Relaxed structures from a DFT study of one HF molecule in amorphous SiOCN with 11% H (modelled as Si40O40N18C10H14)

They can include metastable forms, forms that only their symmetry keeps from distorting, and reference structures, such as a clean host or a free molecule. Many lattices were held, and may come from another functional. Learned potentials proposed many of the starting structures, and made any amorphous part.

A cell of the film with one added HF (10 C, 1 F, 15 H, 18 N, 40 O and 40 Si atoms), relaxed in r2SCAN+rVV10:
124
Lattice="11.8071 -0.0246 -0.1788 -0.0242 11.4162 0.0065 -0.1796 0.0069 11.4107" pbc="T T T"
O 10.583 7.381 -0.141
O 5.905 7.72 -0.062
Si 10.05 10.132 -0.097
Si 5.224 6.208 -0.028
C 0.745 0.796 0.055
C 2.251 3.484 0.05
Si 7.709 4.765 0.347
Si 9.022 7.557 0.297
C 3.328 6.58 0.353
Si 10.783 3.932 0.471
H 3.856 10.594 0.568
N 1.547 9.339 0.656
C 4.293 9.601 0.653
O 4.03 1.295 0.772
Si 1.287 2.336 1.109
N 6.112 5.093 1.056
Si 2.968 8.411 1.115
Si 2.643 5.107 1.319
H 5.15 9.63 1.338
C 9.192 4.322 1.381
N 10.855 10.026 1.421
Si 0.698 10.673 1.377
O 11.761 3.083 1.508
H 9.05 3.374 1.92
N 9.194 7.697 1.99
H 9.3 5.112 2.138
Si 3.882 1.675 2.337
O 2.32 2.223 2.402
Si 5.401 4.277 2.434
O 3.855 4.768 2.379
H 0.323 5.412 2.382
H 8.348 7.819 2.545
Si 10.473 8.74 2.506
O 5.159 2.642 2.559
C 1.367 5.536 2.664
O 2.758 8.068 2.714
O 1.29 11.097 2.841
O 0.05 7.962 2.895
Si 1.44 7.265 3.31
F 5.276 7.412 3.323
H 4.359 7.662 3.302
O 3.816 0.454 3.398
H 1.573 4.8 3.452
H 8.388 1.782 3.618
N 6.357 4.464 3.815
O 9.919 9.25 3.948
H 9.283 3.242 4.034
Si 2.36 0.058 4.076
H 6.579 5.428 4.067
C 8.603 2.481 4.44
H 1.657 2.304 4.585
O 10.354 0.274 4.881
O 1.582 7.567 4.909
O 2.577 10.077 4.892
Si 7.051 3.379 4.976
C 1.692 1.396 5.202
Si 10.442 10.106 5.204
H 0.638 1.128 5.346
Si 1.605 9.028 5.64
Si 9.546 1.47 5.67
O 6.025 2.32 5.689
H 8.826 7.574 5.683
O 0.142 9.699 5.7
O 7.522 4.421 6.098
H 0.739 6.341 6.17
N 8.093 7.104 6.204
O 9.5 9.763 6.477
O 10.683 2.247 6.556
O 9.968 5.063 6.622
O 8.494 0.724 6.672
Si 8.421 5.52 6.806
Si 2.337 1.94 6.884
N 0.762 5.684 6.941
N 6.82 9.776 6.946
O 3.898 1.569 7.025
O 2.38 3.565 7.057
O 5.589 7.357 7.137
O 2.068 8.721 7.133
Si 5.451 1.968 7.168
Si 7.046 8.069 7.164
Si 8.321 10.624 7.212
O 3.58 5.9 7.257
Si 2.218 5.086 7.58
Si 11.215 5.17 7.653
O 4.061 10.298 7.765
O 6.068 0.654 7.891
Si 11.51 2.137 7.957
N 1.217 1.328 8.11
O 5.814 3.211 8.14
Si 5.641 10.515 8.052
Si 4.603 6.701 8.255
O 8 5.384 8.361
Si 2.876 9.353 8.373
N -0.032 3.761 8.723
O 10.685 6.247 8.776
N 7.579 7.919 8.818
O 8.484 10.512 8.825
O 10.667 1.173 8.959
N 2.1 5.308 9.305
C 3.694 7.994 9.29
N 1.773 10.219 9.41
Si 7.315 6.372 9.453
Si 1.636 0.512 9.634
Si 5.844 3.907 9.593
C 5.525 5.724 9.576
Si 7.625 9.396 9.673
N 5.961 9.92 9.66
O 3.086 1.232 9.835
Si 0.996 4.26 10.119
Si 2.438 6.83 10.071
N 0.883 7.581 10.101
Si 11.311 6.571 10.237
O 11.056 9.802 10.197
Si 0.774 9.241 10.45
O 4.729 3.163 10.492
O 7.221 3.744 10.502
Si 4.871 8.898 10.539
Si 10.641 1.256 10.581
O 10.172 2.778 10.839
Si 3.47 2.328 10.96
N 8.002 6.263 11.019
O 9.48 0.277 11.125
N 8.477 9.155 11.124
N -0.172 5.082 11.168

A cell of the film with one added HF (10 C, 1 F, 15 H, 18 N, 40 O and 40 Si atoms), relaxed in r2SCAN+rVV10:
124
Lattice="11.8071 -0.0246 -0.1788 -0.0242 11.4162 0.0065 -0.1796 0.0069 11.4107" pbc="T T T"
Si 10.047 10.134 -0.086
Si 5.195 6.176 -0.039
O 5.876 7.718 0.003
C 0.742 0.797 0.056
C 2.252 3.483 0.053
Si 7.708 4.767 0.346
Si 9.041 7.553 0.303
C 3.322 6.574 0.357
Si 10.783 3.933 0.467
H 3.787 10.597 0.498
C 4.262 9.628 0.632
N 1.534 9.342 0.651
O 4.041 1.302 0.771
N 6.101 5.08 1.047
Si 1.284 2.335 1.108
Si 2.954 8.42 1.137
Si 2.64 5.108 1.333
H 5.09 9.744 1.343
C 9.19 4.322 1.378
N 10.85 10.024 1.429
Si 0.691 10.67 1.383
O 11.76 3.084 1.506
H 6.211 7.949 1.546
H 9.049 3.374 1.915
N 9.212 7.684 1.991
H 9.3 5.112 2.134
Si 3.877 1.664 2.339
O 2.317 2.217 2.399
Si 5.401 4.258 2.43
O 3.863 4.765 2.383
H 0.324 5.416 2.39
H 8.342 7.825 2.511
F 6.383 7.965 2.497
Si 10.474 8.732 2.516
O 5.153 2.63 2.58
C 1.369 5.537 2.673
O 2.722 8.092 2.709
O 1.284 11.096 2.846
O 0.044 7.956 2.917
Si 1.45 7.271 3.317
O 3.809 0.443 3.397
H 1.569 4.801 3.463
H 8.393 1.767 3.621
N 6.383 4.455 3.793
H 9.291 3.227 4.028
H 6.684 5.409 3.996
O 9.911 9.25 3.954
Si 2.354 0.053 4.082
C 8.611 2.469 4.44
H 1.681 2.314 4.585
O 10.364 0.266 4.895
O 1.579 7.559 4.921
O 2.564 10.084 4.912
Si 7.061 3.372 4.972
C 1.697 1.405 5.201
Si 10.442 10.096 5.214
H 0.639 1.153 5.338
H 8.781 7.562 5.62
Si 1.604 9.017 5.649
Si 9.553 1.465 5.674
O 6.029 2.321 5.689
O 0.136 9.679 5.721
O 7.532 4.42 6.088
H 0.749 6.335 6.165
N 8.093 7.106 6.21
O 9.497 9.761 6.487
O 10.686 2.248 6.557
O 9.971 5.058 6.618
O 8.497 0.727 6.679
Si 8.427 5.52 6.801
Si 2.341 1.939 6.885
N 0.769 5.675 6.934
O 3.903 1.564 7.024
N 6.822 9.78 6.955
O 2.396 3.563 7.069
O 5.588 7.37 7.144
O 2.079 8.711 7.141
Si 5.453 1.968 7.168
Si 7.05 8.074 7.168
Si 8.324 10.627 7.219
O 3.583 5.905 7.262
Si 2.223 5.086 7.582
Si 11.221 5.164 7.646
O 4.064 10.301 7.78
O 6.07 0.657 7.902
Si 11.513 2.135 7.958
N 1.22 1.327 8.111
O 5.815 3.218 8.134
Si 5.644 10.517 8.061
Si 4.603 6.71 8.255
O 7.998 5.384 8.357
Si 2.875 9.355 8.38
N -0.026 3.759 8.722
O 10.689 6.242 8.766
N 7.586 7.919 8.822
O 8.484 10.517 8.834
O 10.668 1.172 8.96
N 2.102 5.31 9.307
C 3.699 7.995 9.303
N 1.768 10.22 9.409
Si 7.325 6.372 9.452
Si 1.634 0.513 9.637
Si 5.845 3.91 9.588
C 5.528 5.734 9.576
Si 7.633 9.396 9.679
N 5.965 9.911 9.67
O 3.087 1.229 9.84
Si 0.999 4.259 10.12
Si 2.434 6.831 10.076
N 0.884 7.585 10.092
Si 11.317 6.567 10.226
O 11.046 9.805 10.198
Si 0.765 9.245 10.449
O 4.724 3.172 10.483
O 7.222 3.75 10.496
Si 4.858 8.909 10.544
Si 10.639 1.255 10.582
O 10.169 2.779 10.837
Si 3.469 2.331 10.961
N 7.995 6.272 11.025
O 9.477 0.279 11.13
N 8.475 9.152 11.135
N -0.172 5.082 11.164
O 10.41 7.388 11.251

A cell of the film with one added HF (10 C, 1 F, 15 H, 18 N, 40 O and 40 Si atoms), relaxed in r2SCAN+rVV10:
124
Lattice="11.8071 -0.0246 -0.1788 -0.0242 11.4162 0.0065 -0.1796 0.0069 11.4107" pbc="T T T"
O 10.614 7.346 -0.078
Si 10.08 10.129 -0.101
C 0.778 0.786 0.05
Si 5.24 6.198 -0.023
O 5.924 7.713 -0.037
C 2.288 3.469 0.064
Si 7.732 4.743 0.342
Si 9.047 7.547 0.289
C 3.353 6.569 0.374
Si 10.81 3.902 0.472
N 1.572 9.347 0.646
H 3.869 10.583 0.59
C 4.309 9.592 0.677
O 4.07 1.283 0.779
Si 1.316 2.32 1.112
N 6.139 5.083 1.06
Si 2.979 8.402 1.147
Si 2.676 5.095 1.346
C 9.195 4.229 1.357
H 5.163 9.633 1.365
N 10.886 10.038 1.417
Si 0.737 10.677 1.369
O -0.025 3.074 1.69
H 9.038 3.222 1.772
N 9.153 7.756 2.018
H 9.291 4.887 2.226
Si 3.903 1.648 2.345
O 2.344 2.198 2.406
Si 5.44 4.241 2.432
O 3.902 4.758 2.394
H 0.358 5.328 2.437
H 8.293 8.182 2.375
Si 10.512 8.781 2.515
O 5.175 2.616 2.586
C 1.401 5.503 2.694
O 2.699 8.079 2.714
O 1.307 11.087 2.845
O 0.005 7.889 2.887
H 9.288 6.675 3.105
Si 1.433 7.243 3.314
O 3.835 0.424 3.402
H 1.647 4.793 3.495
H 8.454 1.773 3.626
N 6.441 4.427 3.778
H 6.867 5.344 3.912
F 9.348 6.059 3.895
O 9.938 9.289 3.943
Si 2.377 0.04 4.085
H 9.332 3.245 4.052
C 8.661 2.472 4.451
H 1.688 2.296 4.579
O 10.399 0.271 4.914
O 1.552 7.55 4.913
O 2.579 10.063 4.905
Si 7.108 3.36 4.976
C 1.718 1.392 5.202
Si 10.465 10.103 5.234
H 0.663 1.133 5.348
H 8.602 7.425 5.431
Si 1.617 9.002 5.649
Si 9.589 1.472 5.691
O 6.065 2.311 5.683
O 0.155 9.675 5.73
O 7.558 4.411 6.094
H 0.721 6.3 6.17
N 8.117 7.108 6.263
O 9.517 9.767 6.497
O 10.726 2.252 6.569
O 8.531 0.733 6.698
O 9.989 5.026 6.673
Si 8.449 5.513 6.81
Si 2.367 1.946 6.879
O 3.928 1.575 7.011
N 0.775 5.7 6.984
N 6.846 9.785 6.969
O 2.401 3.573 7.052
O 2.111 8.695 7.133
Si 5.48 1.97 7.161
O 5.587 7.407 7.167
Si 7.068 8.077 7.191
Si 8.348 10.632 7.234
O 3.601 5.904 7.272
Si 2.236 5.09 7.594
Si 11.232 5.162 7.692
O 4.083 10.298 7.782
O 6.087 0.66 7.905
Si 11.551 2.134 7.967
N 1.26 1.331 8.113
O 5.831 3.221 8.127
Si 5.661 10.52 8.071
Si 4.616 6.711 8.27
O 8.006 5.385 8.364
Si 2.899 9.343 8.377
N 0.003 3.751 8.751
O 10.692 6.229 8.824
N 7.598 7.916 8.844
O 8.504 10.511 8.85
O 10.713 1.145 8.953
N 2.131 5.3 9.323
C 3.708 7.994 9.316
N 1.783 10.21 9.397
Si 7.332 6.365 9.461
Si 1.669 0.503 9.63
Si 5.86 3.906 9.584
C 5.542 5.724 9.584
Si 7.639 9.396 9.691
N 5.978 9.92 9.682
O 3.123 1.208 9.846
Si 1.033 4.248 10.139
Si 2.459 6.821 10.094
N 0.902 7.567 10.123
O 11.069 9.774 10.194
Si 11.34 6.551 10.274
Si 0.797 9.233 10.447
O 4.754 3.152 10.487
O 7.238 3.738 10.488
Si 10.679 1.242 10.572
Si 4.886 8.894 10.561
O 10.217 2.766 10.814
Si 3.502 2.312 10.967
N 8.027 6.252 11.03
O 9.511 0.273 11.122
N 8.503 9.148 11.143
N -0.135 5.065 11.198

A cell of the film with one added HF (10 C, 1 F, 15 H, 18 N, 40 O and 40 Si atoms), relaxed in r2SCAN+rVV10:
124
Lattice="11.8071 -0.0246 -0.1788 -0.0242 11.4162 0.0065 -0.1796 0.0069 11.4107" pbc="T T T"
O 10.575 7.423 -0.127
Si 10.04 10.17 -0.092
C 2.236 3.526 0.049
Si 5.211 6.25 -0.028
O 5.895 7.761 -0.049
C 0.73 0.836 0.061
Si 9.013 7.599 0.302
Si 7.702 4.813 0.361
C 3.325 6.622 0.356
Si 10.764 3.99 0.463
N 1.54 9.394 0.65
C 4.281 9.649 0.646
H 3.838 10.637 0.55
O 4.004 1.334 0.775
Si 1.289 2.363 1.095
N 6.106 5.145 1.073
Si 2.958 8.462 1.135
Si 2.638 5.158 1.324
H 5.136 9.698 1.333
C 9.187 4.368 1.396
N 10.843 10.062 1.424
Si 0.686 10.708 1.386
O 11.753 3.123 1.519
H 9.043 3.419 1.931
N 9.179 7.739 1.995
H 9.303 5.155 2.155
Si 3.86 1.703 2.343
O 2.298 2.262 2.404
Si 5.39 4.296 2.432
O 3.851 4.801 2.379
H 0.319 5.484 2.371
H 8.336 7.875 2.55
Si 10.461 8.78 2.516
O 5.141 2.666 2.567
C 1.365 5.591 2.653
O 2.714 8.139 2.707
O 0.025 7.995 2.916
O 1.27 11.14 2.851
H 11.578 3.322 3.073
Si 1.439 7.318 3.307
O 3.795 0.482 3.4
H 1.555 4.867 3.456
H 8.299 1.748 3.653
N 6.348 4.488 3.812
O 9.892 9.307 3.945
H 9.223 3.215 4
F 11.415 3.508 4.004
H 6.656 5.434 4.035
Si 2.343 0.085 4.092
C 8.545 2.476 4.441
H 1.721 2.353 4.601
O 10.36 0.315 4.9
O 1.568 7.589 4.912
O 2.556 10.106 4.904
Si 7.024 3.397 4.987
C 1.702 1.439 5.208
Si 10.433 10.145 5.209
H 0.629 1.234 5.318
Si 1.589 9.045 5.644
Si 9.532 1.511 5.67
O 5.974 2.367 5.704
H 8.851 7.612 5.745
O 0.124 9.713 5.704
O 7.512 4.448 6.094
H 0.699 6.294 6.112
N 8.076 7.134 6.198
O 9.487 9.792 6.479
O 10.642 2.293 6.58
O 9.957 5.109 6.632
O 8.481 0.754 6.672
Si 8.407 5.547 6.806
Si 2.316 1.984 6.892
N 6.81 9.807 6.948
N 0.749 5.754 6.968
O 3.874 1.612 7.07
O 2.356 3.611 7.057
O 5.584 7.385 7.14
O 2.059 8.749 7.138
Si 5.427 2.005 7.189
Si 7.039 8.102 7.17
Si 8.312 10.658 7.212
O 3.575 5.93 7.264
Si 2.202 5.133 7.582
Si 11.201 5.216 7.663
O 4.052 10.331 7.764
O 6.056 0.686 7.892
Si 11.484 2.181 7.965
N 1.194 1.376 8.117
Si 5.631 10.547 8.053
O 5.811 3.241 8.162
Si 4.594 6.736 8.259
O 7.982 5.412 8.364
Si 2.865 9.389 8.371
N -0.054 3.804 8.737
O 10.666 6.288 8.792
N 7.576 7.953 8.822
O 8.474 10.548 8.827
O 10.648 1.215 8.971
N 2.083 5.351 9.309
C 3.686 8.032 9.293
N 1.761 10.261 9.403
Si 7.31 6.407 9.455
Si 1.623 0.554 9.629
Si 5.837 3.945 9.609
C 5.519 5.762 9.584
Si 7.616 9.433 9.675
N 5.953 9.952 9.66
O 3.074 1.272 9.837
Si 0.982 4.301 10.118
Si 2.428 6.872 10.077
N 0.874 7.625 10.11
Si 11.302 6.618 10.245
O 11.043 9.845 10.198
O 4.718 3.209 10.513
O 7.21 3.783 10.525
Si 4.861 8.937 10.542
Si 0.764 9.288 10.45
Si 10.628 1.291 10.589
O 10.165 2.814 10.861
Si 3.455 2.369 10.961
N 7.997 6.303 11.023
O 9.467 0.316 11.136
N 8.467 9.194 11.127
N -0.184 5.125 11.175

A cell of the film with one added HF (10 C, 1 F, 15 H, 18 N, 40 O and 40 Si atoms), relaxed in r2SCAN+rVV10:
124
Lattice="11.2097 -0.1051 0.1623 -0.1026 11.5566 -0.0833 0.1609 -0.0828 11.475" pbc="T T T"
H 6.24 1.802 0.167
Si 4.409 4.354 0.155
Si 5.143 7.065 0.186
H 10.827 6.146 0.347
C 6.134 0.721 0.357
O 10.275 9.033 0.439
Si 0.539 9.823 0.438
O 11.191 1.159 0.505
F 0.422 5.809 0.526
Si 3.443 9.27 0.48
Si 8.212 7.204 0.612
N 1.832 8.712 0.571
C 6.688 6.165 0.745
Si 7.907 0.322 0.94
Si 4.327 0.573 0.956
H 0.192 3.825 1.072
O 4.49 8.201 1.128
H 1.648 7.962 1.238
O 8.788 1.671 1.301
O 3.8 10.623 1.325
Si 10.377 1.685 1.779
N 4.839 4.246 1.896
O 8.927 7.133 2.035
O 0.5 10.407 1.982
N 11.199 3.156 2.061
O 4.061 1.689 2.173
O 7.771 10.93 2.189
Si 6.135 5.348 2.294
N 7.605 4.632 2.839
Si 4.492 3.015 3.106
Si 8.74 5.926 3.097
N 10.483 0.728 3.192
O 10.114 5.189 3.321
O 5.78 6.475 3.447
Si 11.191 4.012 3.5
O 6.871 8.906 3.55
Si 10.873 10.698 3.472
Si 7.894 10.164 3.607
O 5.951 2.773 3.831
O 8.425 2.089 3.947
O 1.155 5.055 3.933
H 0.745 7.941 3.857
N 9.538 9.62 3.866
Si 7.444 3.374 4.005
Si 6.666 7.514 4.363
Si 9.877 1.622 4.496
H 2.383 2.995 4.544
C 8.404 6.874 4.579
O 10.817 2.934 4.671
C 3.419 3.304 4.743
O 0.561 10.917 4.723
C 0.263 7.711 4.818
Si 9.671 8.22 4.927
O 7.414 11.039 4.919
H 3.833 2.453 5.317
Si 0.598 5.92 5.253
N 7.872 4.063 5.508
H 0.762 8.363 5.553
O 5.87 7.825 5.736
Si 8.7 5.558 5.782
N 9.795 0.617 5.873
O 4.102 5.986 6.024
Si 3.179 4.642 6.187
N 10.361 5.254 6.19
Si 8.2 0.201 6.3
O 1.735 5.44 6.312
Si 11.289 -0.116 6.375
O 9.165 8.668 6.43
O 7.403 1.587 6.642
O 0.824 1.282 6.84
Si 4.844 7.198 6.82
Si 7.767 3.15 6.953
O 7.958 6.129 7.077
O 0.053 10.424 7.314
O 8.242 10.817 7.531
O 4.124 8.45 7.563
H 3.233 11.338 7.588
O 3.329 3.862 7.651
Si 10.505 4.484 7.718
H 1.598 7.645 7.828
Si 8.622 9.253 7.834
N 9.189 3.392 7.908
N 6.562 3.89 7.936
O 0.557 3.65 7.963
O 5.52 6.377 8.024
Si 6.891 5.564 8.137
Si 0.61 2.055 8.274
O 7.187 8.731 8.45
N 3.145 10.881 8.488
C 1.649 8.318 8.691
Si 0.3 9.57 8.739
O 10.56 5.718 8.814
Si 3.283 9.2 8.762
O 4.762 2.126 9.007
Si 3.308 2.929 9.02
N 2.066 1.727 9.077
C 9.8 8.701 9.189
Si 6.155 2.891 9.271
O 7.504 1.937 9.432
N 10.413 1.54 9.456
Si 9.015 2.615 9.466
Si 9.539 6.742 9.53
C 7.76 6.189 9.583
H 1.51 7.698 9.59
Si 2.489 0.226 9.844
Si 7.038 7.863 9.806
O 5.516 7.712 10.236
C 0.764 10.763 10.209
O 3.757 9.407 10.342
N 6.001 3.909 10.649
Si 10.679 0.344 10.697
H 6.253 0.205 10.817
C 3.091 3.61 10.767
N 8.809 3.775 10.763
H 2.389 4.454 10.796
Si 9.272 9.426 10.849
Si 7.42 4.879 10.873
O 3.441 0.669 11.14
H 9.674 4.215 11.077
N 9.057 11.117 11.068
O 9.703 6.525 11.19
N 7.873 8.525 11.234
H 2.597 2.771 11.258
O 4.19 5.853 11.464

A cell of the film with one added HF (10 C, 1 F, 15 H, 18 N, 40 O and 40 Si atoms), relaxed in r2SCAN+rVV10:
124
Lattice="11.2097 -0.1051 0.1623 -0.1026 11.5566 -0.0833 0.1609 -0.0828 11.475" pbc="T T T"
O 3.992 5.922 0.035
H 6.251 1.818 0.183
Si 4.433 4.323 0.154
Si 5.14 7.059 0.196
C 6.144 0.736 0.365
O 10.253 9.053 0.447
Si 0.521 9.831 0.436
O 11.202 1.157 0.502
Si 3.434 9.276 0.475
Si 8.208 7.209 0.6
N 1.822 8.729 0.581
C 6.674 6.156 0.737
H 2.518 6.003 0.768
Si 7.917 0.331 0.951
Si 4.337 0.572 0.954
H 0.343 3.743 1.056
O 4.461 8.184 1.127
F 1.668 5.885 1.201
O 8.807 1.679 1.308
H 1.635 8.045 1.316
O 3.827 10.618 1.32
Si 10.398 1.688 1.781
N 0.042 3.252 1.896
N 4.852 4.235 1.892
O 0.494 10.414 1.985
O 8.837 7.198 2.061
O 4.061 1.687 2.171
O 7.776 10.933 2.197
Si 6.154 5.34 2.293
N 7.628 4.632 2.841
Si 4.486 3.014 3.109
Si 8.759 5.946 3.079
N 10.487 0.737 3.198
O 10.175 5.257 3.183
O 5.795 6.466 3.445
Si 11.194 4.046 3.473
Si 10.872 10.704 3.478
O 6.874 8.903 3.562
Si 7.897 10.162 3.614
O 5.941 2.796 3.844
O 8.385 2.058 3.946
H 0.739 7.912 3.851
N 9.542 9.624 3.878
Si 7.446 3.374 4.005
O 1.149 5.044 3.979
Si 6.681 7.504 4.364
Si 9.853 1.631 4.488
H 2.366 2.996 4.529
O 10.739 2.982 4.631
C 8.426 6.863 4.582
C 3.402 3.298 4.736
O 0.562 10.925 4.727
C 0.272 7.713 4.827
Si 9.679 8.22 4.936
O 7.413 11.035 4.927
H 3.81 2.442 5.307
Si 0.602 5.924 5.282
N 7.89 4.053 5.507
H 0.785 8.38 5.536
O 5.877 7.81 5.735
Si 8.703 5.556 5.789
N 9.791 0.629 5.871
O 4.109 5.97 6.004
Si 3.177 4.635 6.182
N 10.361 5.26 6.205
Si 8.2 0.199 6.304
O 1.743 5.45 6.343
Si 11.284 -0.105 6.375
O 9.163 8.662 6.437
O 7.402 1.583 6.652
O 0.818 1.297 6.835
Si 4.84 7.184 6.81
Si 7.775 3.145 6.952
O 7.933 6.13 7.064
O 0.046 10.437 7.317
O 8.243 10.813 7.533
O 3.338 3.845 7.642
O 4.109 8.434 7.551
H 3.219 11.327 7.584
Si 10.504 4.49 7.735
H 1.576 7.64 7.827
Si 8.613 9.246 7.839
N 9.191 3.393 7.915
N 6.562 3.883 7.928
O 0.56 3.656 7.978
O 5.5 6.36 8.02
Si 6.881 5.56 8.131
Si 0.61 2.058 8.277
O 7.17 8.727 8.445
N 3.146 10.871 8.486
C 1.634 8.318 8.685
Si 0.284 9.572 8.739
O 10.556 5.719 8.832
Si 3.273 9.188 8.752
O 4.777 2.104 8.996
Si 3.323 2.903 9.002
N 2.07 1.716 9.071
C 9.789 8.703 9.197
Si 6.162 2.884 9.26
O 7.511 1.937 9.439
N 10.417 1.544 9.461
Si 9.02 2.62 9.474
C 7.75 6.186 9.571
Si 9.539 6.733 9.573
H 1.485 7.705 9.588
Si 2.487 0.214 9.843
Si 7.024 7.856 9.8
O 5.498 7.675 10.232
C 0.759 10.762 10.207
O 3.748 9.389 10.335
N 6 3.915 10.633
Si 10.677 0.344 10.698
H 6.273 0.227 10.823
C 3.115 3.583 10.752
N 8.81 3.781 10.767
H 2.393 4.408 10.754
Si 7.425 4.886 10.863
Si 9.252 9.429 10.851
O 3.444 0.656 11.138
H 9.663 4.247 11.078
N 9.051 11.126 11.071
H 2.625 2.743 11.244
O 9.672 6.518 11.214
N 7.844 8.532 11.225

A cell of the film with one added HF (10 C, 1 F, 15 H, 18 N, 40 O and 40 Si atoms), relaxed in r2SCAN+rVV10:
124
Lattice="11.2097 -0.1051 0.1623 -0.1026 11.5566 -0.0833 0.1609 -0.0828 11.475" pbc="T T T"
Si 4.414 4.355 0.141
H 6.251 1.808 0.168
Si 5.145 7.064 0.163
O -0.007 1.258 0.343
C 6.145 0.727 0.356
O 10.268 9.045 0.448
Si 0.538 9.816 0.449
Si 3.444 9.262 0.496
Si 8.219 7.205 0.595
N 1.835 8.707 0.647
C 6.683 6.163 0.733
Si 7.914 0.323 0.943
Si 4.339 0.569 0.949
H 0.302 3.719 1.042
O 4.51 8.195 1.12
O 8.8 1.673 1.302
O 3.833 10.618 1.324
H 1.699 8.18 1.514
Si 10.387 1.674 1.78
N 0.029 3.242 1.897
N 4.827 4.257 1.891
O 0.492 10.414 1.99
O 8.848 7.197 2.059
O 4.064 1.693 2.159
O 7.77 10.933 2.194
Si 6.132 5.352 2.277
N 7.591 4.654 2.857
Si 4.478 3.018 3.097
Si 8.741 5.949 3.078
N 10.473 0.73 3.199
O 10.14 5.228 3.179
O 5.738 6.502 3.434
Si 11.171 4.031 3.478
H 4.041 7.064 3.485
Si 10.868 10.7 3.482
F 3.154 7.386 3.596
O 6.868 8.909 3.567
Si 7.893 10.167 3.613
O 5.931 2.796 3.837
O 8.385 2.074 3.936
O 1.133 5.051 3.936
H 0.763 7.948 3.878
N 9.535 9.623 3.875
Si 7.43 3.38 4.01
Si 6.678 7.516 4.373
Si 9.844 1.626 4.489
H 2.355 3.003 4.511
O 10.743 2.968 4.64
C 8.413 6.863 4.581
C 3.393 3.293 4.722
O 0.556 10.924 4.729
C 0.262 7.718 4.828
Si 9.675 8.222 4.934
O 7.41 11.039 4.926
H 3.791 2.427 5.285
Si 0.61 5.93 5.256
N 7.883 4.055 5.51
H 0.761 8.364 5.566
O 5.863 7.804 5.736
Si 8.705 5.553 5.788
N 9.787 0.628 5.872
O 4.137 5.936 6.016
Si 3.18 4.619 6.174
N 10.368 5.257 6.189
Si 8.197 0.2 6.307
O 1.75 5.441 6.309
Si 11.281 -0.105 6.377
O 9.16 8.666 6.432
O 7.399 1.585 6.649
O 0.817 1.298 6.832
Si 4.836 7.171 6.819
Si 7.774 3.145 6.956
O 7.944 6.127 7.068
O 0.046 10.441 7.322
O 8.247 10.817 7.536
O 3.329 3.831 7.634
O 4.101 8.416 7.558
H 3.222 11.304 7.585
Si 10.51 4.487 7.723
H 1.567 7.631 7.823
Si 8.623 9.249 7.839
N 9.197 3.388 7.908
N 6.567 3.883 7.936
O 0.564 3.654 7.976
O 5.511 6.363 8.03
Si 6.889 5.559 8.137
Si 0.614 2.055 8.276
O 7.183 8.727 8.436
N 3.153 10.856 8.491
C 1.627 8.306 8.684
Si 0.289 9.569 8.739
O 10.559 5.717 8.82
Si 3.266 9.172 8.761
O 4.774 2.11 9.004
Si 3.317 2.904 9.005
N 2.073 1.707 9.07
C 9.797 8.701 9.195
Si 6.164 2.882 9.27
O 7.515 1.932 9.435
N 10.422 1.539 9.461
Si 9.024 2.616 9.47
C 7.757 6.186 9.576
Si 9.546 6.729 9.57
H 1.477 7.692 9.585
Si 2.494 0.206 9.843
Si 7.041 7.864 9.797
O 5.514 7.719 10.219
C 0.769 10.751 10.213
O 3.708 9.369 10.351
N 6.005 3.901 10.647
Si 10.684 0.337 10.699
H 6.269 0.212 10.816
C 3.097 3.6 10.751
N 8.815 3.78 10.762
H 2.397 4.445 10.756
Si 7.423 4.88 10.866
Si 9.268 9.425 10.852
H 9.667 4.263 11.047
O 3.448 0.656 11.135
N 9.06 11.12 11.071
H 2.603 2.762 11.246
O 9.689 6.513 11.212
N 7.862 8.531 11.225
O 4.187 5.851 11.44
